Relaxed structures from a DFT study of these cases:
- (cyclopentadienyl)trimethoxohafnium adsorbed on Cu2O(100) with 5.6 bridging OH per nm² (a model of copper's native oxide)
- the reaction O-H* + HfCp(OMe)3 → O-Hf(C5H5)(OMe)2* + MeOH (HfCp(OMe)3 = (cyclopentadienyl)trimethoxohafnium) on Cu2O(100) with 5.6 bridging OH per nm² (a model of copper's native oxide)
- the reaction HfCp(OMe)3 → Hf(C5H5)(OMe)2* + OMe* (with one of the surface's OH pulled off it and onto the Hf, so that the unit has no bond to the surface; HfCp(OMe)3 = (cyclopentadienyl)trimethoxohafnium) on Cu2O(100) with 5.6 bridging OH per nm² (a model of copper's native oxide)
- the reaction O-H* + HfCp(OMe)3 → O-Hf(OMe)3* + CpH (HfCp(OMe)3 = (cyclopentadienyl)trimethoxohafnium) on Cu2O(100) with 5.6 bridging OH per nm² (a model of copper's native oxide)

They can include metastable forms and reference structures, such as a clean host or a free molecule. Learned potentials proposed many of the starting structures, and made any amorphous part.

A slab (C3Cu64H24HfO43), relaxed in r2SCAN+rVV10 with the first 56 atoms held:
135
Lattice="11.9648 0 0 0 11.9648 0 0 0 32.5" pbc="T T F"
H 2.984 0.804 6.008
H 8.967 0.816 6.012
H 5.975 3.802 6.002
H 11.955 3.81 6.005
H 2.991 6.791 6.003
H 8.97 6.787 6
H -0.001 9.783 6.015
H 5.982 9.79 6.003
O 5.976 2.989 6.521
O 11.957 2.994 6.521
O 2.989 5.976 6.522
O 8.971 5.975 6.521
O 5.98 8.975 6.521
O 11.962 8.967 6.53
O 2.984 11.954 6.526
O 8.966 11.963 6.525
Cu 1.565 0.014 7.71
Cu 4.402 0.014 7.711
Cu 7.549 0.019 7.712
Cu 10.384 0.017 7.71
Cu 1.411 3.013 7.706
Cu 4.558 3.011 7.706
Cu 7.394 3.013 7.707
Cu 10.54 3.014 7.707
Cu 1.57 6.001 7.706
Cu 4.406 5.999 7.708
Cu 7.552 5.999 7.706
Cu 10.388 6.001 7.708
Cu 1.416 8.988 7.714
Cu 4.563 8.997 7.706
Cu 7.397 8.995 7.708
Cu 10.542 8.988 7.713
O 5.975 0.001 8.656
O 2.984 2.988 8.651
O 8.967 2.99 8.653
O 5.98 5.982 8.652
O 11.962 5.983 8.652
O 2.992 8.972 8.655
O 8.968 8.971 8.656
O 11.957 11.963 8.655
Cu 2.983 1.487 9.714
Cu 5.978 1.505 9.71
Cu 8.969 1.488 9.714
Cu 11.958 1.503 9.708
Cu 2.985 4.491 9.708
Cu 5.98 4.481 9.716
Cu 8.97 4.493 9.71
Cu 11.96 4.482 9.714
Cu 2.989 7.469 9.715
Cu 5.978 7.486 9.708
Cu 8.969 7.469 9.718
Cu 11.961 7.485 9.71
Cu 2.986 10.476 9.71
Cu 5.977 10.464 9.717
Cu 8.969 10.476 9.71
Cu 11.958 10.46 9.715
O 5.994 2.99 10.795
O 11.963 2.989 10.789
O 2.994 5.978 10.787
O 8.952 5.978 10.794
O 5.969 8.971 10.793
O 11.959 8.97 10.789
O 3.015 11.961 10.789
O 8.945 11.962 10.788
Cu 10.448 0.02 11.841
Cu 10.453 8.956 11.845
Cu 1.518 0.015 11.851
Cu 1.498 2.986 11.857
Cu 4.506 2.99 11.874
Cu 7.481 3.005 11.879
Cu 10.477 3.003 11.875
Cu 1.501 5.946 11.855
Cu 10.452 5.945 11.854
Cu 4.475 5.976 11.873
Cu 7.465 5.975 11.874
Cu 1.493 8.969 11.854
Cu 4.483 8.965 11.877
Cu 7.46 8.956 11.871
Cu 4.497 11.959 11.877
Cu 7.47 11.961 11.88
O -0.001 0.043 12.879
O 2.999 2.992 12.926
O 8.982 3.028 12.946
O 11.96 5.91 12.904
O 5.97 5.972 12.941
O 8.966 8.947 12.928
O 2.979 8.967 12.936
O 5.984 11.96 12.959
Cu 0.004 7.536 13.758
Cu 11.945 10.421 13.789
Cu 3.021 1.419 13.873
Cu 8.988 1.446 13.873
Cu 0.03 1.575 13.879
Cu 6.006 1.575 13.895
Cu 0.027 4.358 13.885
Cu 5.99 4.403 13.893
Cu 2.972 4.561 13.883
Cu 8.988 4.582 13.926
Cu 2.953 7.394 13.883
Cu 8.957 7.395 13.912
Cu 5.984 7.544 13.887
Cu 5.998 10.379 13.894
Cu 3.015 10.543 13.879
Cu 8.974 10.533 13.858
O 11.927 8.977 14.892
O 8.93 0.005 15.026
O 3.016 0.002 15.062
O 0.03 2.958 15.099
O 5.98 2.99 15.085
O 2.901 5.976 15.076
O 8.905 5.993 15.101
O 5.97 8.958 15.077
H 3.847 0.005 15.553
H 0.869 2.955 15.577
H 6.802 3.002 15.59
H 3.705 5.986 15.61
H 6.794 8.946 15.581
H 9.712 11.943 15.592
H 9.675 6.043 15.703
H 0.764 5.346 16.723
Hf 11.263 8.505 16.657
O 11.055 6.562 16.816
H 7.886 10.512 16.788
O 9.605 9.417 17.023
H 11.204 4.532 17.129
H 2.306 10.092 17.09
C 11.789 5.443 17.279
C 8.357 9.826 17.501
H 7.7 8.962 17.659
O 0.688 9.056 17.849
C 1.926 9.692 18.037
H 0.052 5.55 18.344
H 2.655 8.981 18.436
H 8.461 10.35 18.456
H 1.82 10.517 18.748

A slab (C8Cu64H30HfO43), relaxed in r2SCAN+rVV10 with the first 56 atoms held:
146
Lattice="11.9648 0 0 0 11.9648 0 0 0 32.5" pbc="T T F"
H 2.984 0.804 6.008
H 8.967 0.816 6.012
H 5.975 3.802 6.002
H 11.955 3.81 6.005
H 2.991 6.791 6.003
H 8.97 6.787 6
H -0.001 9.783 6.015
H 5.982 9.79 6.003
O 5.976 2.989 6.521
O 11.957 2.994 6.521
O 2.989 5.976 6.522
O 8.971 5.975 6.521
O 5.98 8.975 6.521
O 11.962 8.967 6.53
O 2.984 11.954 6.526
O 8.966 11.963 6.525
Cu 1.565 0.014 7.71
Cu 4.402 0.014 7.711
Cu 7.549 0.019 7.712
Cu 10.384 0.017 7.71
Cu 1.411 3.013 7.706
Cu 4.558 3.011 7.706
Cu 7.394 3.013 7.707
Cu 10.54 3.014 7.707
Cu 1.57 6.001 7.706
Cu 4.406 5.999 7.708
Cu 7.552 5.999 7.706
Cu 10.388 6.001 7.708
Cu 1.416 8.988 7.714
Cu 4.563 8.997 7.706
Cu 7.397 8.995 7.708
Cu 10.542 8.988 7.713
O 5.975 0.001 8.656
O 2.984 2.988 8.651
O 8.967 2.99 8.653
O 5.98 5.982 8.652
O 11.962 5.983 8.652
O 2.992 8.972 8.655
O 8.968 8.971 8.656
O 11.957 11.963 8.655
Cu 2.983 1.487 9.714
Cu 5.978 1.505 9.71
Cu 8.969 1.488 9.714
Cu 11.958 1.503 9.708
Cu 2.985 4.491 9.708
Cu 5.98 4.481 9.716
Cu 8.97 4.493 9.71
Cu 11.96 4.482 9.714
Cu 2.989 7.469 9.715
Cu 5.978 7.486 9.708
Cu 8.969 7.469 9.718
Cu 11.961 7.485 9.71
Cu 2.986 10.476 9.71
Cu 5.977 10.464 9.718
Cu 8.969 10.476 9.71
Cu 11.958 10.46 9.715
O 0.018 2.984 10.793
O 5.974 2.99 10.794
O 3.043 5.979 10.785
O 8.913 5.98 10.789
O 6.006 8.971 10.789
O 11.919 8.97 10.793
O 2.989 11.963 10.793
O 8.968 11.962 10.784
Cu 1.513 5.934 11.798
Cu 10.441 5.933 11.803
Cu 1.472 8.965 11.83
Cu 4.499 8.976 11.837
Cu 4.49 0.01 11.856
Cu 1.518 2.985 11.871
Cu 4.504 3.01 11.9
Cu 7.465 3.026 11.873
Cu 10.479 3.001 11.86
Cu 4.503 5.975 11.903
Cu 7.456 5.985 11.907
Cu 7.471 8.933 11.899
Cu 10.453 8.93 11.914
Cu 1.496 11.949 11.865
Cu 10.459 11.945 11.855
Cu 7.49 11.954 11.87
O 11.961 5.871 12.826
O 5.991 0.001 12.923
O 8.973 3.065 12.924
O 2.986 8.994 12.878
O 11.955 11.903 12.921
O 3.008 3.031 12.965
O 5.98 5.981 12.999
O 8.95 8.902 12.982
Cu 0.035 7.51 13.688
Cu 9.062 1.485 13.848
Cu 0.04 4.313 13.82
Cu 2.936 7.41 13.817
Cu 0.011 10.298 13.822
Cu 3.016 10.567 13.832
Cu 2.989 1.44 13.88
Cu 0.022 1.51 13.865
Cu 6.033 1.567 13.878
Cu 6.021 4.402 13.925
Cu 2.823 4.602 13.912
Cu 9.22 4.581 13.936
Cu 9.248 7.364 13.943
Cu 5.815 7.56 13.911
Cu 5.867 10.402 13.872
Cu 9.08 10.515 13.858
O 2.932 0.001 15.043
O 9.058 0.032 14.973
O 2.716 6.052 15.045
O 0.346 8.859 15.012
O 0.027 2.92 15.054
O 6.029 2.966 15.081
O 9.453 5.966 15.136
H 1.316 8.864 15.095
O 5.673 9 15.058
H 1.822 6.176 15.43
H 0.857 2.919 15.548
H 10.371 5.985 15.464
H 9.842 11.953 15.536
H 6.851 2.961 15.587
H 3.717 11.961 15.605
H 6.417 8.987 15.673
O 9.978 9.284 16.231
O 0.2 6.503 16.324
H 8.102 10.125 16.306
H 8.168 8.355 16.613
H 1.137 11.121 16.724
H 2.758 8.986 16.824
C 8.678 9.317 16.777
H 11.44 4.669 16.994
H 1.244 4.84 16.985
Hf 11.521 8.316 17.07
C 0.3 5.365 17.178
C 1.954 9.212 17.515
C 1.104 10.34 17.471
H 8.887 5.976 17.692
H 8.688 9.5 17.858
H 0.281 5.646 18.236
O 10.31 7.368 18.227
C 9.305 6.467 18.579
C 1.58 8.421 18.628
C 0.197 10.244 18.554
H 11.378 10.949 18.79
H 2.034 7.486 18.921
H 8.494 6.986 19.102
H 9.701 5.696 19.25
C 0.5 9.062 19.274
H 11.935 8.695 20.138

A slab (Cu64H16O40), relaxed in r2SCAN+rVV10 with the first 56 atoms held:
120
Lattice="11.9648 0 0 0 11.9648 0 0 0 32.5" pbc="T T F"
H 2.984 0.804 6.008
H 8.967 0.816 6.012
H 5.975 3.802 6.002
H 11.955 3.81 6.005
H 2.991 6.791 6.003
H 8.97 6.787 6
H -0.001 9.783 6.015
H 5.982 9.79 6.003
O 5.976 2.989 6.521
O 11.957 2.994 6.521
O 2.989 5.976 6.522
O 8.971 5.975 6.521
O 5.98 8.975 6.521
O 11.962 8.967 6.53
O 2.984 11.954 6.526
O 8.966 11.963 6.525
Cu 1.565 0.014 7.71
Cu 4.402 0.014 7.711
Cu 7.549 0.019 7.712
Cu 10.384 0.017 7.71
Cu 1.411 3.013 7.706
Cu 4.558 3.011 7.706
Cu 7.394 3.013 7.707
Cu 10.54 3.014 7.707
Cu 1.57 6.001 7.706
Cu 4.406 5.999 7.708
Cu 7.552 5.999 7.706
Cu 10.388 6.001 7.708
Cu 1.416 8.988 7.714
Cu 4.563 8.997 7.706
Cu 7.397 8.995 7.708
Cu 10.542 8.988 7.713
O 5.975 0.001 8.656
O 2.984 2.988 8.651
O 8.967 2.99 8.653
O 5.98 5.982 8.652
O 11.962 5.983 8.652
O 2.992 8.972 8.655
O 8.968 8.971 8.656
O 11.957 11.963 8.655
Cu 2.983 1.487 9.714
Cu 5.978 1.505 9.71
Cu 8.969 1.488 9.714
Cu 11.958 1.503 9.708
Cu 2.985 4.491 9.708
Cu 5.98 4.481 9.716
Cu 8.97 4.493 9.71
Cu 11.96 4.482 9.714
Cu 2.989 7.469 9.715
Cu 5.978 7.486 9.708
Cu 8.969 7.469 9.718
Cu 11.961 7.485 9.71
Cu 2.986 10.476 9.71
Cu 5.977 10.464 9.718
Cu 8.969 10.476 9.71
Cu 11.958 10.46 9.715
O 5.984 2.99 10.79
O 11.962 2.99 10.789
O 2.985 5.977 10.79
O 8.962 5.977 10.793
O 5.984 8.971 10.789
O 11.962 8.97 10.794
O 2.988 11.962 10.791
O 8.976 11.962 10.788
Cu 1.494 2.979 11.857
Cu 4.495 2.985 11.867
Cu 7.476 2.987 11.866
Cu 10.476 2.988 11.87
Cu 1.488 5.978 11.86
Cu 4.472 5.978 11.871
Cu 7.47 5.977 11.869
Cu 10.451 5.975 11.871
Cu 1.495 8.972 11.859
Cu 4.496 8.968 11.866
Cu 7.476 8.966 11.865
Cu 10.477 8.966 11.876
Cu 1.501 11.962 11.87
Cu 4.484 11.959 11.86
Cu 7.488 11.96 11.864
Cu 10.466 11.962 11.862
O 2.993 2.975 12.923
O 8.977 2.981 12.93
O 5.97 5.981 12.934
O 11.954 5.979 12.931
O 2.995 8.974 12.925
O 8.974 8.965 12.932
O 5.987 11.96 12.919
O 11.963 11.962 12.928
Cu 3.011 1.405 13.875
Cu 8.99 1.408 13.877
Cu 0.012 1.574 13.868
Cu 5.994 1.563 13.872
Cu 0.035 4.407 13.881
Cu 5.982 4.407 13.878
Cu 2.976 4.549 13.868
Cu 8.968 4.554 13.874
Cu 2.98 7.398 13.868
Cu 8.967 7.392 13.878
Cu 0.032 7.55 13.881
Cu 5.99 7.552 13.881
Cu 0.008 10.384 13.866
Cu 6.002 10.394 13.874
Cu 3.015 10.544 13.875
Cu 8.989 10.537 13.879
O 3.009 5.974 15.044
O 0.017 2.986 15.065
O 5.941 2.98 15.05
O 8.926 5.972 15.059
O 0.012 8.972 15.063
O 5.958 8.978 15.056
O 2.977 11.957 15.066
O 8.964 11.956 15.063
H 0.843 2.955 15.564
H 6.73 2.987 15.606
H 2.205 5.976 15.577
H 9.725 5.972 15.601
H 0.838 9.005 15.563
H 6.756 8.971 15.599
H 3.784 11.958 15.595
H 9.773 11.956 15.589
